Relaxed structures from a DFT study of these cases:
- interstitial Cl in Pd (Fm-3m)
- a neutral Pd vacancy in Pd (Fm-3m)
- Cl trapped at a vacancy in Pd (Fm-3m)
- Cl migration by the interstitial mechanism in Pd (Fm-3m)

They can include metastable forms, forms that only their symmetry keeps from distorting, and reference structures, such as a clean host or a free molecule. Many lattices were held, and may come from another functional. Learned potentials proposed many of the starting structures, and made any amorphous part.

A supercell (1 Cl and 108 Pd atoms), relaxed in r2SCAN:
109
Lattice="0 -11.7444 0 -11.7444 0 0 0 0 -11.7444" pbc="T T T"
Cl -9.78 -9.783 -9.786
Pd -7.558 -9.789 -9.788
Pd -3.914 -9.788 -9.787
Pd -0.262 -9.789 -9.787
Pd -5.815 -7.777 -9.787
Pd -2.011 -7.779 -9.787
Pd -9.789 -7.561 -9.788
Pd -7.777 -5.817 -9.787
Pd -3.914 -5.842 -9.787
Pd -0.053 -5.816 -9.787
Pd -9.787 -3.915 -9.787
Pd -5.841 -3.915 -9.787
Pd -1.989 -3.915 -9.787
Pd -7.778 -2.012 -9.787
Pd -3.914 -1.989 -9.787
Pd -0.052 -2.014 -9.787
Pd -9.79 -0.265 -9.787
Pd -5.815 -0.054 -9.787
Pd -2.012 -0.052 -9.787
Pd -5.815 -9.788 -7.777
Pd -2.011 -9.788 -7.778
Pd -7.804 -7.805 -7.804
Pd -3.914 -7.812 -7.811
Pd -0.026 -7.804 -7.803
Pd -5.858 -5.859 -7.814
Pd -1.971 -5.859 -7.814
Pd -9.787 -5.817 -7.777
Pd -7.811 -3.915 -7.811
Pd -3.915 -3.916 -7.806
Pd -0.018 -3.915 -7.811
Pd -9.787 -2.013 -7.778
Pd -5.858 -1.972 -7.814
Pd -1.972 -1.972 -7.814
Pd -7.803 -0.027 -7.803
Pd -3.914 -0.019 -7.811
Pd -0.027 -0.028 -7.802
Pd -9.79 -9.789 -7.562
Pd -5.858 -7.815 -5.859
Pd -1.971 -7.815 -5.858
Pd -7.814 -5.859 -5.859
Pd -3.915 -5.863 -5.863
Pd -0.015 -5.859 -5.858
Pd -5.863 -3.916 -5.863
Pd -1.967 -3.916 -5.862
Pd -7.814 -1.972 -5.858
Pd -3.915 -1.968 -5.862
Pd -0.015 -1.973 -5.858
Pd -5.858 -0.016 -5.858
Pd -1.972 -0.016 -5.858
Pd -7.777 -9.788 -5.817
Pd -3.914 -9.787 -5.841
Pd -0.053 -9.788 -5.816
Pd -9.787 -7.778 -5.817
Pd -9.787 -3.915 -5.841
Pd -9.787 -0.053 -5.816
Pd -9.787 -9.787 -3.915
Pd -5.841 -9.787 -3.915
Pd -1.989 -9.787 -3.915
Pd -7.811 -7.812 -3.915
Pd -3.915 -7.806 -3.915
Pd -0.018 -7.812 -3.915
Pd -5.863 -5.863 -3.915
Pd -1.967 -5.863 -3.915
Pd -9.787 -5.842 -3.915
Pd -7.805 -3.916 -3.915
Pd -3.915 -3.916 -3.915
Pd -0.023 -3.916 -3.915
Pd -9.787 -1.989 -3.915
Pd -5.862 -1.968 -3.915
Pd -1.967 -1.968 -3.915
Pd -7.811 -0.019 -3.915
Pd -3.915 -0.024 -3.915
Pd -0.018 -0.019 -3.915
Pd -7.777 -9.788 -2.012
Pd -3.914 -9.787 -1.989
Pd -0.052 -9.788 -2.014
Pd -9.787 -7.778 -2.013
Pd -5.858 -7.815 -1.971
Pd -1.971 -7.815 -1.972
Pd -7.814 -5.859 -1.971
Pd -3.915 -5.863 -1.967
Pd -0.015 -5.859 -1.972
Pd -9.787 -3.915 -1.989
Pd -5.863 -3.916 -1.967
Pd -1.967 -3.916 -1.967
Pd -7.814 -1.972 -1.971
Pd -3.915 -1.968 -1.967
Pd -0.015 -1.973 -1.972
Pd -9.787 -0.053 -2.014
Pd -5.858 -0.016 -1.972
Pd -1.972 -0.016 -1.972
Pd -9.79 -9.789 -0.266
Pd -5.815 -9.788 -0.053
Pd -2.012 -9.788 -0.052
Pd -9.787 -5.816 -0.053
Pd -9.787 -2.013 -0.052
Pd -7.804 -7.804 -0.026
Pd -3.914 -7.812 -0.018
Pd -0.026 -7.803 -0.027
Pd -5.858 -5.859 -0.015
Pd -1.971 -5.859 -0.015
Pd -7.811 -3.915 -0.018
Pd -3.915 -3.916 -0.024
Pd -0.018 -3.915 -0.019
Pd -5.858 -1.972 -0.015
Pd -1.972 -1.972 -0.015
Pd -7.803 -0.027 -0.026
Pd -3.914 -0.019 -0.018
Pd -0.027 -0.028 -0.028

A supercell (1 Cl and 107 Pd atoms), relaxed in r2SCAN:
108
Lattice="0 -11.7444 0 -11.7444 0 0 0 0 -11.7444" pbc="T T T"
Cl -0.324 -0.06 -11.469
Pd -11.735 -9.76 -9.754
Pd -7.823 -9.782 -9.789
Pd -3.937 -9.765 -9.777
Pd -9.775 -7.825 -9.791
Pd -5.876 -7.822 -9.789
Pd -1.964 -7.818 -9.78
Pd -11.74 -5.873 -9.789
Pd -7.824 -5.874 -9.789
Pd -3.92 -5.874 -9.789
Pd -9.772 -3.923 -9.79
Pd -5.875 -3.924 -9.789
Pd -1.967 -3.93 -9.777
Pd -7.82 -1.963 -9.788
Pd -3.938 -1.978 -9.774
Pd -9.755 0.001 -9.766
Pd -5.873 0.001 -9.786
Pd -2.031 -11.739 -9.713
Pd -11.733 -1.989 -9.75
Pd -9.772 -9.782 -7.821
Pd -5.877 -9.783 -7.824
Pd -1.966 -9.765 -7.808
Pd -11.738 -7.826 -7.829
Pd -7.828 -7.827 -7.829
Pd -3.923 -7.821 -7.822
Pd -9.784 -5.873 -7.833
Pd -5.877 -5.874 -7.826
Pd -1.956 -5.873 -7.824
Pd -11.738 -3.917 -7.832
Pd -7.826 -3.92 -7.828
Pd -3.924 -3.926 -7.821
Pd -9.768 -1.963 -7.82
Pd -5.877 -1.962 -7.822
Pd -1.968 -1.978 -7.808
Pd -11.737 0.001 -7.811
Pd -7.819 0 -7.822
Pd -3.922 0.001 -7.823
Pd -11.738 -9.783 -5.87
Pd -7.829 -9.783 -5.867
Pd -3.921 -9.784 -5.869
Pd -9.783 -7.829 -5.871
Pd -5.878 -7.827 -5.868
Pd -1.956 -7.822 -5.87
Pd -11.734 -5.872 -5.877
Pd -7.833 -5.874 -5.869
Pd -3.92 -5.874 -5.869
Pd -9.783 -3.917 -5.872
Pd -5.878 -3.921 -5.868
Pd -1.956 -3.924 -5.87
Pd -11.738 -1.962 -5.871
Pd -7.827 -1.962 -5.867
Pd -3.922 -1.961 -5.869
Pd -9.779 0 -5.869
Pd -5.875 0.001 -5.869
Pd -1.958 0 -5.872
Pd -9.787 -9.79 -3.912
Pd -5.879 -9.784 -3.917
Pd -1.956 -9.78 -3.925
Pd -11.739 -7.824 -3.922
Pd -7.834 -7.831 -3.911
Pd -3.917 -7.826 -3.918
Pd -9.784 -5.873 -3.914
Pd -5.877 -5.874 -3.913
Pd -1.955 -5.874 -3.922
Pd -11.739 -3.922 -3.922
Pd -7.833 -3.916 -3.912
Pd -3.918 -3.921 -3.92
Pd -9.784 -1.956 -3.914
Pd -5.879 -1.962 -3.918
Pd -1.958 -1.965 -3.925
Pd -11.741 -0.001 -3.912
Pd -7.83 0 -3.916
Pd -3.922 0 -3.925
Pd -1.983 -11.743 -1.993
Pd -11.741 -9.781 -1.97
Pd -7.834 -9.79 -1.958
Pd -3.926 -9.78 -1.975
Pd -9.788 -7.832 -1.957
Pd -5.875 -7.828 -1.962
Pd -1.954 -7.824 -1.97
Pd -11.74 -5.874 -1.961
Pd -7.831 -5.874 -1.961
Pd -3.913 -5.873 -1.961
Pd -9.785 -3.917 -1.959
Pd -5.874 -3.918 -1.962
Pd -1.956 -3.925 -1.974
Pd -11.739 -1.97 -1.975
Pd -7.832 -1.956 -1.959
Pd -3.928 -1.965 -1.978
Pd -9.794 -0.001 -1.951
Pd -5.878 0 -1.966
Pd -9.781 -9.784 -0.004
Pd -5.876 -9.783 -0.007
Pd -1.991 -9.759 -0.008
Pd -11.742 -7.832 -0.002
Pd -7.825 -7.825 -0.005
Pd -3.914 -7.828 -0.006
Pd -9.783 -5.874 -0.004
Pd -5.869 -5.874 -0.01
Pd -1.956 -5.873 -0.004
Pd -11.742 -3.917 -0.003
Pd -7.823 -3.922 -0.005
Pd -3.914 -3.918 -0.006
Pd -9.773 -1.967 -0.004
Pd -5.874 -1.961 -0.006
Pd -2.001 -1.995 -0.011
Pd -7.834 0 -0.003
Pd -3.938 0.001 -0.007
